Relaxed structures: F-43m InAs(110) on Fm-3m SnTe(110)

1 cell of InAs(110) on 1 of SnTe(110), with [1-10] along [1-10]; the film is strained by +4.1% and +4.1% in the plane and −2.7% along its normal. The learned potential PET-MAD placed the film on the substrate, for up to three pairs of terminations. DFT then relaxed up to 6 Å on each side of the interface, with the rest of the substrate held and the rest of the film rigid, and the same atoms of each slab alone.

The interface (11 As, 11 In, 10 Sn and 10 Te atoms), relaxed in r2SCAN+rVV10:
42
Lattice="4.4811 0 0 0 6.3372 0 0 0 57.6" pbc="T T F"
Te 2.237 6.263 6.99
Sn 2.24 3.332 7.086
Sn 0.003 6.334 9.023
Te 4.478 3.12 9.098
Te 2.24 0 11.475
Sn 2.24 3.169 11.475
Sn 0 0 13.716
Te 0 3.169 13.716
Te 2.24 0 15.956
Sn 2.24 3.169 15.956
Sn 0 0 18.197
Te 0 3.169 18.197
Te 2.24 0 20.437
Sn 2.24 3.169 20.437
Sn 0.114 6.281 22.644
Te 4.47 3.176 22.664
Te 2.26 6.335 24.921
Sn 2.317 3.09 24.964
Te 0.017 3.238 27.121
Sn 0.253 6.274 27.109
As 1.924 0.574 29.419
In 4.171 2.07 29.767
In 1.892 5.364 31.556
As 4.132 3.869 31.669
As 1.896 0.648 33.687
In 4.138 2.171 33.73
As 4.138 3.832 35.804
In 1.899 5.359 35.804
As 1.897 0.663 37.898
In 4.14 2.191 37.898
As 4.138 3.832 39.993
In 1.899 5.359 39.993
As 1.897 0.663 42.087
In 4.14 2.191 42.087
As 4.138 3.832 44.182
In 1.899 5.359 44.182
In 4.144 2.179 46.246
As 1.901 0.636 46.296
As 4.14 3.856 48.357
In 1.902 5.362 48.442
In 4.135 1.763 49.945
As 1.894 0.511 50.651

The strained slab of F-43m InAs(110) alone (11 As and 11 In atoms), relaxed in r2SCAN+rVV10:
22
Lattice="4.4811 0 0 0 6.3372 0 0 0 34.56" pbc="T T F"
As 1.884 0.491 6.605
In 4.125 1.732 7.318
In 1.886 5.352 8.818
As 4.126 3.833 8.902
As 1.887 0.624 10.976
In 4.128 2.165 11.016
As 4.127 3.818 13.089
In 1.888 5.346 13.089
As 1.887 0.65 15.183
In 4.129 2.177 15.183
As 4.127 3.818 17.278
In 1.888 5.346 17.278
As 1.887 0.65 19.372
In 4.129 2.177 19.372
As 4.127 3.818 21.467
In 1.888 5.346 21.467
In 4.133 2.165 23.531
As 1.891 0.622 23.581
As 4.129 3.842 25.642
In 1.891 5.348 25.727
In 4.124 1.749 27.23
As 1.883 0.498 27.936
